Relaxed structures: I41/a HfGeO4(112) on F-43m AlSb(110)

2 cells of HfGeO4(112) on 3 of AlSb(110), with [11-1] along [001]; the film is strained by −1.4% and −4.6% in the plane and +3.1% along its normal. The learned potential PET-MAD placed the film on the substrate, for up to three pairs of terminations. DFT then relaxed up to 6 Å on each side of the interface, with the rest of the substrate held and the rest of the film rigid, and the same atoms of each slab alone.

The interface (33 Al, 28 Ge, 28 Hf, 112 O and 33 Sb atoms), relaxed in r2SCAN+rVV10:
234
Lattice="0 6.1652 0 -13.0783 0 0 0 0 57.6" pbc="T T F"
Sb -10.903 1.735 7.061
Sb -6.543 1.735 7.061
Sb -2.184 1.735 7.061
Al -8.726 0.486 7.872
Al -4.366 0.486 7.872
Al -0.007 0.486 7.872
Al -10.896 3.056 9.389
Al -6.537 3.056 9.389
Al -2.177 3.056 9.389
Sb -13.076 4.606 9.528
Sb -8.717 4.606 9.528
Sb -4.357 4.606 9.528
Sb -10.897 1.57 11.642
Sb -6.538 1.57 11.642
Sb -2.178 1.57 11.642
Al -8.72 0.02 11.687
Al -4.36 0.02 11.687
Al -0.001 0.02 11.687
Al -10.899 3.083 13.845
Al -6.539 3.083 13.845
Al -2.18 3.083 13.845
Sb -8.719 4.624 13.845
Sb -4.359 4.624 13.845
Sb 0 4.624 13.845
Al -8.719 0 16.024
Al -4.359 0 16.024
Al 0 0 16.024
Sb -10.899 1.541 16.024
Sb -6.539 1.541 16.024
Sb -2.18 1.541 16.024
Al -10.899 3.083 18.204
Al -6.539 3.083 18.204
Al -2.18 3.083 18.204
Sb -8.719 4.624 18.204
Sb -4.359 4.624 18.204
Sb 0 4.624 18.204
Al -8.719 0 20.384
Al -4.359 0 20.384
Al 0 0 20.384
Sb -10.899 1.541 20.384
Sb -6.539 1.541 20.384
Sb -2.18 1.541 20.384
Al -10.899 3.083 22.563
Al -6.539 3.083 22.563
Al -2.18 3.083 22.563
Sb -8.719 4.624 22.563
Sb -4.359 4.624 22.563
Sb 0 4.624 22.563
Sb -2.175 1.451 24.603
Al -13.029 0.025 24.709
Al -4.41 0.032 24.739
Sb -6.599 1.542 24.764
Sb -10.866 1.581 24.768
Al -8.74 6.127 24.815
Al -2.179 3.125 26.595
Sb -4.372 4.531 26.815
Sb -0.053 4.632 26.841
Al -6.594 3.072 26.947
Al -10.93 3.211 26.903
Sb -8.712 4.679 27.146
Sb -2.379 1.734 28.719
Al -0.355 0.161 28.84
Sb -11.058 1.432 28.832
Sb -5.477 1.473 28.839
Al -4.359 5.374 29.336
Al -8.95 6.089 29.427
O -0.685 5.973 30.546
O -7.529 6.104 30.542
O -5.059 4.239 30.693
O -3.381 5.975 30.787
O -11.652 3.973 30.9
O -9.918 5.993 31.009
O -8.735 3.59 31.353
O -2.176 3.571 31.42
Ge -11.755 1.281 31.465
Ge -5.285 1.393 31.464
Hf -1.992 1.381 31.645
Ge -10.239 4.423 31.776
Hf -0.303 4.428 31.822
Ge -3.59 4.52 31.82
Hf -6.903 4.551 31.807
Hf -8.536 1.431 31.907
O -0.166 2.246 31.873
O -6.692 2.424 31.901
O -3.873 1.956 32.392
O -10.413 1.96 32.517
O -5.667 6.121 32.537
O -12.19 6.056 32.619
O -1.914 5.754 32.851
O -8.301 5.822 32.961
O -4.078 4.321 33.498
O -10.481 4.362 33.539
O -8.356 2.131 33.921
O -1.852 2.089 33.872
O -6.712 4.227 33.892
O -0.177 4.188 33.917
O -12.091 1.745 34.516
O -5.552 1.75 34.477
Ge -2.063 5.652 34.612
Hf -10.25 2.615 34.695
Hf -3.692 2.593 34.668
Ge -8.607 5.65 34.679
Hf -11.892 5.755 34.664
Hf -5.374 5.771 34.665
Ge -6.955 2.735 34.799
Ge -0.466 2.666 34.771
O -3.508 0.441 34.877
O -10.031 0.46 34.907
O -7.197 0.094 35.507
O -0.672 0.094 35.462
O -8.899 4.149 35.535
O -2.4 4.157 35.496
O -11.613 3.977 35.834
O -5.119 3.961 35.82
O -7.291 2.513 36.51
O -0.752 2.513 36.51
O -9.997 2.328 36.821
O -3.458 2.328 36.821
O -11.706 0.231 36.86
O -5.167 0.231 36.86
O -8.867 6.05 37.439
O -2.328 6.05 37.439
Ge -11.894 3.795 37.575
Ge -5.355 3.795 37.575
Hf -8.655 3.88 37.641
Hf -2.115 3.88 37.641
Ge -10.306 0.835 37.72
Hf -7.008 0.75 37.654
Ge -3.767 0.835 37.72
Hf -0.469 0.75 37.654
O -6.794 4.743 37.856
O -0.255 4.743 37.856
O -10.495 4.398 38.434
O -3.955 4.398 38.434
O -12.208 2.303 38.473
O -5.668 2.303 38.473
O -8.373 2.115 38.783
O -1.834 2.115 38.783
O -10.561 0.66 39.464
O -4.021 0.66 39.464
O -6.727 0.475 39.775
O -0.188 0.475 39.775
O -8.437 4.543 39.813
O -1.898 4.543 39.813
O -12.137 4.196 40.393
O -5.598 4.196 40.393
Ge -8.624 1.942 40.528
Ge -2.085 1.942 40.528
Hf -11.924 2.027 40.594
Hf -5.385 2.027 40.594
Hf -10.278 5.062 40.608
Hf -3.739 5.062 40.608
Ge -7.037 5.147 40.673
Ge -0.497 5.147 40.673
O -10.064 2.889 40.81
O -3.525 2.889 40.81
O -8.938 0.45 41.427
O -2.399 0.45 41.427
O -7.225 2.545 41.388
O -0.686 2.545 41.388
O -11.643 0.262 41.737
O -5.104 0.262 41.737
O -7.291 4.972 42.417
O -0.752 4.972 42.417
O -9.997 4.787 42.729
O -3.458 4.787 42.729
O -11.706 2.69 42.767
O -5.167 2.69 42.767
O -8.867 2.343 43.347
O -2.328 2.343 43.347
Ge -11.894 0.089 43.482
Ge -5.355 0.089 43.482
Hf -8.655 0.174 43.548
Hf -2.115 0.174 43.548
Hf -7.008 3.209 43.561
Hf -0.469 3.209 43.561
Ge -10.306 3.294 43.627
Ge -3.767 3.294 43.627
O -6.794 1.036 43.764
O -0.255 1.036 43.764
O -10.495 0.692 44.342
O -3.955 0.692 44.342
O -12.208 4.762 44.381
O -5.668 4.762 44.381
O -8.373 4.574 44.69
O -1.834 4.574 44.69
O -10.571 3.118 45.37
O -4.032 3.118 45.37
O -8.446 0.839 45.722
O -1.907 0.839 45.722
O -6.755 2.932 45.687
O -0.216 2.932 45.687
O -12.171 0.429 46.289
O -5.632 0.429 46.289
Ge -8.705 4.358 46.418
Ge -2.166 4.358 46.418
Hf -10.306 1.341 46.48
Hf -3.767 1.341 46.48
Hf -11.993 4.434 46.547
Hf -5.454 4.434 46.547
Ge -7.035 1.429 46.57
Ge -0.496 1.429 46.57
O -10.133 5.319 46.687
O -3.594 5.319 46.687
O -8.959 2.887 47.348
O -2.42 2.887 47.348
O -7.359 4.978 47.369
O -0.82 4.978 47.369
O -11.688 2.64 47.696
O -5.149 2.64 47.696
O -7.203 1.296 48.315
O -0.664 1.296 48.315
O -9.858 0.967 48.48
O -3.318 0.967 48.48
O -11.823 4.988 48.623
O -5.284 4.988 48.623
Hf -7.187 5.697 49.434
Hf -0.648 5.697 49.434
Ge -10.521 5.818 49.408
Ge -3.982 5.818 49.408
Ge -12.001 2.438 49.484
Ge -5.462 2.438 49.484
Hf -8.747 2.496 49.503
Hf -2.208 2.496 49.503
O -9.084 4.808 49.63
O -2.544 4.808 49.63
O -6.885 3.445 49.932
O -0.345 3.445 49.932
O -11.913 0.66 50.196
O -5.373 0.66 50.196
O -10.557 2.908 50.304
O -4.018 2.908 50.304
O -8.136 0.925 50.555
O -1.596 0.925 50.555

The strained slab of I41/a HfGeO4(112) alone (28 Ge, 28 Hf and 112 O atoms), relaxed in r2SCAN+rVV10:
168
Lattice="0 6.1652 0 -13.0783 0 0 0 0 33.6" pbc="T T F"
O -7.525 0.006 6.848
O -0.986 0.006 6.848
O -11.646 4.181 7.1
O -5.107 4.18 7.1
O -10.292 0.266 7.203
O -3.752 0.266 7.203
O -8.78 3.65 7.469
O -2.241 3.65 7.469
O -6.581 2.282 7.778
O -0.042 2.283 7.779
Hf -6.92 4.601 7.891
Hf -0.381 4.601 7.891
Ge -10.204 4.654 7.918
Ge -3.665 4.654 7.918
Ge -11.683 1.274 7.984
Ge -5.144 1.274 7.984
Hf -8.478 1.398 7.965
Hf -1.939 1.397 7.965
O -10.38 2.102 8.775
O -3.841 2.102 8.775
O -12.345 6.13 8.921
O -5.805 6.13 8.92
O -8.46 5.795 9.08
O -1.92 5.795 9.08
O -10.513 4.454 9.705
O -3.974 4.454 9.705
O -8.3 2.116 10.032
O -1.761 2.116 10.032
O -6.714 4.217 10.058
O -0.175 4.217 10.058
O -12.065 1.78 10.713
O -5.526 1.78 10.713
Ge -8.62 5.664 10.83
Ge -2.081 5.664 10.83
Hf -10.207 2.657 10.851
Hf -3.668 2.657 10.851
Hf -11.891 5.759 10.922
Hf -5.352 5.759 10.922
Ge -6.955 2.739 10.982
Ge -0.416 2.739 10.982
O -10.025 0.499 11.109
O -3.486 0.499 11.109
O -7.212 0.098 11.676
O -0.673 0.098 11.676
O -8.909 4.165 11.714
O -2.37 4.165 11.714
O -11.635 3.976 12.028
O -5.096 3.976 12.028
O -7.291 2.524 12.71
O -0.751 2.524 12.71
O -9.997 2.339 13.021
O -3.457 2.339 13.021
O -11.706 0.242 13.06
O -5.167 0.242 13.06
O -8.867 6.06 13.639
O -2.328 6.06 13.639
Ge -11.893 3.806 13.775
Ge -5.354 3.806 13.775
Hf -8.654 3.891 13.841
Hf -2.115 3.891 13.841
Ge -10.306 0.846 13.92
Hf -7.008 0.761 13.854
Ge -3.767 0.846 13.92
Hf -0.469 0.761 13.854
O -6.794 4.753 14.056
O -0.255 4.753 14.056
O -10.494 4.409 14.634
O -3.955 4.409 14.634
O -12.207 2.314 14.673
O -5.668 2.314 14.673
O -8.373 2.126 14.983
O -1.834 2.126 14.983
O -10.56 0.671 15.664
O -4.021 0.671 15.664
O -6.727 0.486 15.975
O -0.188 0.486 15.975
O -8.436 4.554 16.014
O -1.897 4.554 16.014
O -12.137 4.207 16.593
O -5.597 4.207 16.593
Ge -8.624 1.953 16.728
Ge -2.085 1.953 16.728
Hf -11.924 2.038 16.794
Hf -5.385 2.038 16.794
Hf -10.277 5.073 16.808
Hf -3.738 5.073 16.808
Ge -7.036 5.158 16.873
Ge -0.497 5.158 16.873
O -10.063 2.9 17.01
O -3.524 2.9 17.01
O -8.938 0.46 17.627
O -2.398 0.46 17.627
O -7.225 2.556 17.588
O -0.685 2.556 17.588
O -11.642 0.273 17.937
O -5.103 0.273 17.937
O -7.291 4.982 18.617
O -0.751 4.982 18.617
O -9.997 4.798 18.929
O -3.457 4.798 18.929
O -11.706 2.701 18.967
O -5.167 2.701 18.967
O -8.867 2.354 19.547
O -2.328 2.354 19.547
Ge -11.893 0.099 19.682
Ge -5.354 0.099 19.682
Hf -8.654 0.184 19.748
Hf -2.115 0.184 19.748
Hf -7.008 3.22 19.762
Hf -0.469 3.22 19.762
Ge -10.306 3.305 19.827
Ge -3.767 3.305 19.827
O -6.794 1.047 19.964
O -0.255 1.047 19.964
O -10.494 0.702 20.542
O -3.955 0.702 20.542
O -12.207 4.772 20.581
O -5.668 4.772 20.581
O -8.373 4.584 20.89
O -1.834 4.584 20.89
O -10.571 3.129 21.57
O -4.032 3.129 21.57
O -8.446 0.849 21.922
O -1.907 0.849 21.922
O -6.754 2.942 21.887
O -0.215 2.942 21.887
O -12.17 0.439 22.489
O -5.631 0.439 22.489
Ge -8.704 4.369 22.618
Ge -2.165 4.369 22.618
Hf -10.306 1.351 22.68
Hf -3.767 1.351 22.68
Hf -11.992 4.445 22.747
Hf -5.453 4.445 22.747
Ge -7.035 1.44 22.77
Ge -0.495 1.44 22.77
O -10.133 5.329 22.887
O -3.593 5.329 22.887
O -8.958 2.898 23.548
O -2.419 2.898 23.548
O -7.359 4.989 23.569
O -0.82 4.989 23.569
O -11.688 2.65 23.896
O -5.149 2.65 23.896
O -7.203 1.307 24.515
O -0.664 1.307 24.515
O -9.857 0.978 24.68
O -3.318 0.978 24.68
O -11.823 4.999 24.823
O -5.284 4.999 24.823
Hf -7.187 5.708 25.634
Hf -0.648 5.708 25.634
Ge -10.521 5.828 25.608
Ge -3.981 5.828 25.608
Ge -12 2.449 25.684
Ge -5.461 2.449 25.684
Hf -8.746 2.506 25.703
Hf -2.207 2.506 25.703
O -9.083 4.819 25.831
O -2.544 4.819 25.831
O -6.884 3.456 26.133
O -0.345 3.456 26.133
O -11.912 0.671 26.396
O -5.373 0.671 26.396
O -10.557 2.919 26.505
O -4.018 2.919 26.505
O -8.135 0.936 26.755
O -1.596 0.936 26.755
